Relaxed structures from a DFT study of CHCHC adsorbed on Rh(111) precovered with 2.0 CN per nm²

They can include metastable forms and reference structures, such as a clean host or a free molecule. Learned potentials proposed many of the starting structures, and made any amorphous part.

A slab (C5H2N2Rh64), relaxed in rev-vdW-DF2 with the first 32 atoms held:
73
Lattice="10.7803 0 0 -5.3901 9.336 0 0 0 22.5" pbc="T T F"
Rh 0 1.556 6
Rh 2.695 1.556 6
Rh 5.39 1.556 6
Rh 8.085 1.556 6
Rh -1.347 3.89 6
Rh 1.347 3.89 6
Rh 4.043 3.89 6
Rh 6.738 3.89 6
Rh -2.695 6.224 6
Rh 0 6.224 6
Rh 2.695 6.224 6
Rh 5.39 6.224 6
Rh -4.043 8.558 6
Rh -1.348 8.558 6
Rh 1.348 8.558 6
Rh 4.043 8.558 6
Rh 1.347 0.778 8.2
Rh 4.043 0.778 8.2
Rh 6.738 0.778 8.2
Rh 9.433 0.778 8.2
Rh 0 3.112 8.2
Rh 2.695 3.112 8.2
Rh 5.39 3.112 8.2
Rh 8.085 3.112 8.2
Rh -1.347 5.446 8.2
Rh 1.347 5.446 8.2
Rh 4.043 5.446 8.2
Rh 6.738 5.446 8.2
Rh -2.695 7.78 8.2
Rh 0 7.78 8.2
Rh 2.695 7.78 8.2
Rh 5.39 7.78 8.2
Rh 5.389 0.013 10.348
Rh -0.001 0.002 10.388
Rh 2.688 0.005 10.35
Rh 8.082 0.008 10.35
Rh 1.34 2.332 10.386
Rh 4.044 2.324 10.361
Rh 6.733 2.342 10.359
Rh 9.419 2.346 10.393
Rh -2.701 4.683 10.365
Rh -0.019 4.677 10.361
Rh 2.676 4.668 10.374
Rh 5.379 4.679 10.366
Rh -4.038 7.004 10.366
Rh -1.369 7.001 10.368
Rh 1.328 7.019 10.39
Rh 4.039 7.009 10.364
Rh -0.023 1.577 12.51
Rh 5.391 1.604 12.52
Rh 4.052 3.883 12.53
Rh 6.718 3.916 12.522
Rh 2.705 6.202 12.507
Rh 5.346 6.201 12.534
Rh -1.28 8.533 12.547
Rh 2.705 1.587 12.639
Rh 8.061 1.613 12.577
Rh -1.413 3.909 12.604
Rh 1.399 3.867 12.596
Rh -0.006 6.252 12.599
Rh 4.033 8.538 12.605
Rh -4.135 8.555 12.623
Rh 1.316 8.551 12.574
Rh -2.726 6.25 12.676
C -2.569 9.322 13.755
C -0.099 4.672 13.951
C 2.896 9.25 14.001
C -3.551 7.175 14.261
N 7.353 0.493 14.543
N 0.753 4.285 14.736
C -3.31 8.517 14.682
H 6.583 6.572 14.918
H -3.789 8.941 15.573

A slab (C5H2N2Rh64), relaxed in rev-vdW-DF2 with the first 32 atoms held:
73
Lattice="10.7803 0 0 -5.3901 9.336 0 0 0 22.5" pbc="T T F"
Rh 0 1.556 6
Rh 2.695 1.556 6
Rh 5.39 1.556 6
Rh 8.085 1.556 6
Rh -1.347 3.89 6
Rh 1.347 3.89 6
Rh 4.043 3.89 6
Rh 6.738 3.89 6
Rh -2.695 6.224 6
Rh 0 6.224 6
Rh 2.695 6.224 6
Rh 5.39 6.224 6
Rh -4.043 8.558 6
Rh -1.348 8.558 6
Rh 1.348 8.558 6
Rh 4.043 8.558 6
Rh 1.347 0.778 8.2
Rh 4.043 0.778 8.2
Rh 6.738 0.778 8.2
Rh 9.433 0.778 8.2
Rh 0 3.112 8.2
Rh 2.695 3.112 8.2
Rh 5.39 3.112 8.2
Rh 8.085 3.112 8.2
Rh -1.347 5.446 8.2
Rh 1.347 5.446 8.2
Rh 4.043 5.446 8.2
Rh 6.738 5.446 8.2
Rh -2.695 7.78 8.2
Rh 0 7.78 8.2
Rh 2.695 7.78 8.2
Rh 5.39 7.78 8.2
Rh 2.688 0.011 10.35
Rh 5.402 0.008 10.367
Rh 8.088 0.011 10.355
Rh -1.344 2.345 10.365
Rh 1.345 2.33 10.374
Rh 4.033 2.332 10.363
Rh 6.736 2.346 10.354
Rh -2.685 4.673 10.387
Rh -0.006 4.677 10.363
Rh 2.674 4.666 10.398
Rh 5.38 4.684 10.361
Rh -4.045 7.006 10.369
Rh -1.363 7.009 10.367
Rh 1.339 7.008 10.367
Rh 4.035 7.009 10.361
Rh 5.383 9.331 10.421
Rh 5.408 1.614 12.518
Rh 8.04 1.624 12.526
Rh 4.04 3.889 12.53
Rh 6.721 3.919 12.515
Rh 5.374 6.195 12.539
Rh -0.021 6.264 12.546
Rh -0.042 1.545 12.582
Rh 2.716 1.599 12.647
Rh 1.368 3.942 12.582
Rh -1.401 3.993 12.586
Rh 2.697 6.17 12.587
Rh -1.27 8.547 12.554
Rh -4.143 8.558 12.62
Rh 1.319 8.643 12.58
Rh 4.011 8.634 12.574
Rh -2.708 6.259 12.675
C -2.578 9.323 13.748
C -0.041 2.874 13.986
C 2.675 7.51 13.976
C -3.543 7.171 14.261
N 2.709 8.595 14.539
N 0.01 3.95 14.556
C -3.319 8.518 14.676
H 6.594 6.563 14.916
H -3.81 8.944 15.56

A slab (C5H2N2Rh64), relaxed in rev-vdW-DF2 with the first 32 atoms held:
73
Lattice="10.7803 0 0 -5.3901 9.336 0 0 0 22.5" pbc="T T F"
Rh 0 1.556 6
Rh 2.695 1.556 6
Rh 5.39 1.556 6
Rh 8.085 1.556 6
Rh -1.347 3.89 6
Rh 1.347 3.89 6
Rh 4.043 3.89 6
Rh 6.738 3.89 6
Rh -2.695 6.224 6
Rh 0 6.224 6
Rh 2.695 6.224 6
Rh 5.39 6.224 6
Rh -4.043 8.558 6
Rh -1.348 8.558 6
Rh 1.348 8.558 6
Rh 4.043 8.558 6
Rh 1.347 0.778 8.2
Rh 4.043 0.778 8.2
Rh 6.738 0.778 8.2
Rh 9.433 0.778 8.2
Rh 0 3.112 8.2
Rh 2.695 3.112 8.2
Rh 5.39 3.112 8.2
Rh 8.085 3.112 8.2
Rh -1.347 5.446 8.2
Rh 1.347 5.446 8.2
Rh 4.043 5.446 8.2
Rh 6.738 5.446 8.2
Rh -2.695 7.78 8.2
Rh 0 7.78 8.2
Rh 2.695 7.78 8.2
Rh 5.39 7.78 8.2
Rh 5.391 0.015 10.344
Rh 0.005 0.005 10.377
Rh 2.693 0.003 10.351
Rh 8.08 0.005 10.351
Rh -1.352 2.344 10.374
Rh 1.348 2.333 10.387
Rh 4.046 2.322 10.373
Rh 6.733 2.333 10.357
Rh -0.022 4.672 10.361
Rh 2.684 4.65 10.375
Rh 5.39 4.67 10.381
Rh 8.075 4.673 10.386
Rh -4.034 7.001 10.366
Rh -1.372 7.003 10.367
Rh 1.328 7.004 10.367
Rh 4.036 7.001 10.354
Rh -0.039 1.554 12.518
Rh 4.026 3.903 12.531
Rh 2.697 6.233 12.507
Rh 5.325 6.232 12.529
Rh 1.354 8.536 12.526
Rh 3.994 8.568 12.529
Rh 8.109 1.541 12.6
Rh 2.706 1.578 12.632
Rh 5.403 1.558 12.587
Rh -1.381 3.916 12.583
Rh 1.389 3.858 12.595
Rh 6.714 3.963 12.562
Rh 0.008 6.256 12.601
Rh -1.254 8.537 12.551
Rh -4.153 8.559 12.628
Rh -2.718 6.269 12.66
C -2.568 9.314 13.747
C 6.809 2.314 13.953
C -0.042 4.762 13.964
C -3.537 7.168 14.258
N 6.665 3.235 14.741
C -3.304 8.51 14.679
N 0.646 4.134 14.751
H 6.623 6.539 14.915
H -3.769 8.932 15.578

A slab (C5H2N2Rh64), relaxed in rev-vdW-DF2 with the first 32 atoms held:
73
Lattice="10.7803 0 0 -5.3901 9.336 0 0 0 22.5" pbc="T T F"
Rh 0 1.556 6
Rh 2.695 1.556 6
Rh 5.39 1.556 6
Rh 8.085 1.556 6
Rh -1.347 3.89 6
Rh 1.347 3.89 6
Rh 4.043 3.89 6
Rh 6.738 3.89 6
Rh -2.695 6.224 6
Rh 0 6.224 6
Rh 2.695 6.224 6
Rh 5.39 6.224 6
Rh -4.043 8.558 6
Rh -1.348 8.558 6
Rh 1.348 8.558 6
Rh 4.043 8.558 6
Rh 1.347 0.778 8.2
Rh 4.043 0.778 8.2
Rh 6.738 0.778 8.2
Rh 9.433 0.778 8.2
Rh 0 3.112 8.2
Rh 2.695 3.112 8.2
Rh 5.39 3.112 8.2
Rh 8.085 3.112 8.2
Rh -1.347 5.446 8.2
Rh 1.347 5.446 8.2
Rh 4.043 5.446 8.2
Rh 6.738 5.446 8.2
Rh -2.695 7.78 8.2
Rh 0 7.78 8.2
Rh 2.695 7.78 8.2
Rh 5.39 7.78 8.2
Rh 2.69 0.002 10.348
Rh 5.385 0.028 10.37
Rh 8.081 0.008 10.362
Rh 1.344 2.339 10.4
Rh 4.032 2.331 10.374
Rh 6.733 2.34 10.351
Rh 9.427 2.337 10.366
Rh -0.013 4.667 10.358
Rh 2.692 4.667 10.363
Rh 5.378 4.671 10.369
Rh 8.063 4.669 10.387
Rh -1.356 6.997 10.384
Rh 1.338 7.011 10.363
Rh 4.032 7.002 10.375
Rh 6.738 6.999 10.364
Rh 5.392 9.33 10.377
Rh -0.042 1.565 12.526
Rh -1.383 3.909 12.528
Rh 4.018 3.887 12.535
Rh 5.344 6.219 12.529
Rh -1.268 8.525 12.549
Rh 1.343 8.566 12.532
Rh 4.006 8.565 12.53
Rh 8.12 1.534 12.606
Rh 2.68 1.59 12.638
Rh 5.382 1.567 12.568
Rh 1.299 3.838 12.582
Rh 6.714 3.938 12.564
Rh -0.058 6.215 12.583
Rh 2.736 6.261 12.583
Rh -4.146 8.552 12.623
Rh -2.713 6.242 12.661
C -2.575 9.318 13.745
C 6.971 2.248 13.992
C 1.578 5.584 13.977
C -3.525 7.158 14.257
N 0.655 5.024 14.547
N 6.076 2.837 14.578
C -3.303 8.504 14.675
H 6.626 6.54 14.917
H -3.778 8.921 15.571

A slab (C5H2N2Rh64), relaxed in rev-vdW-DF2 with the first 32 atoms held:
73
Lattice="10.7803 0 0 -5.3901 9.336 0 0 0 22.5" pbc="T T F"
Rh 0 1.556 6
Rh 2.695 1.556 6
Rh 5.39 1.556 6
Rh 8.085 1.556 6
Rh -1.347 3.89 6
Rh 1.347 3.89 6
Rh 4.043 3.89 6
Rh 6.738 3.89 6
Rh -2.695 6.224 6
Rh 0 6.224 6
Rh 2.695 6.224 6
Rh 5.39 6.224 6
Rh -4.043 8.558 6
Rh -1.348 8.558 6
Rh 1.348 8.558 6
Rh 4.043 8.558 6
Rh 1.347 0.778 8.2
Rh 4.043 0.778 8.2
Rh 6.738 0.778 8.2
Rh 9.433 0.778 8.2
Rh 0 3.112 8.2
Rh 2.695 3.112 8.2
Rh 5.39 3.112 8.2
Rh 8.085 3.112 8.2
Rh -1.347 5.446 8.2
Rh 1.347 5.446 8.2
Rh 4.043 5.446 8.2
Rh 6.738 5.446 8.2
Rh -2.695 7.78 8.2
Rh 0 7.78 8.2
Rh 2.695 7.78 8.2
Rh 5.39 7.78 8.2
Rh 2.7 -0.001 10.347
Rh 5.392 0.015 10.346
Rh 8.066 0.001 10.376
Rh 1.347 2.334 10.368
Rh 4.043 2.328 10.376
Rh 6.732 2.335 10.357
Rh 9.426 2.341 10.365
Rh -0.017 4.688 10.384
Rh 2.697 4.671 10.364
Rh 5.391 4.671 10.378
Rh 8.07 4.674 10.382
Rh -4.042 7.002 10.37
Rh -1.366 7.006 10.37
Rh 1.34 7.009 10.353
Rh 4.038 7.002 10.363
Rh 5.387 9.33 10.38
Rh -0.039 1.586 12.522
Rh -1.348 3.924 12.528
Rh 1.34 3.862 12.527
Rh 4.009 3.901 12.533
Rh 5.338 6.226 12.534
Rh -1.291 8.555 12.534
Rh 4.023 8.587 12.527
Rh 2.685 1.604 12.639
Rh 5.398 1.574 12.584
Rh 8.114 1.557 12.604
Rh 6.723 3.963 12.56
Rh -0.035 6.209 12.592
Rh 2.72 6.2 12.6
Rh -4.144 8.559 12.627
Rh 1.348 8.567 12.568
Rh -2.701 6.25 12.659
C -2.588 9.335 13.747
C 6.807 2.32 13.955
C 1.551 6.848 14.01
C -3.494 7.159 14.262
N 0.604 7.246 14.662
C -3.286 8.504 14.684
N 6.655 3.232 14.751
H 6.678 6.521 14.924
H -3.747 8.905 15.594
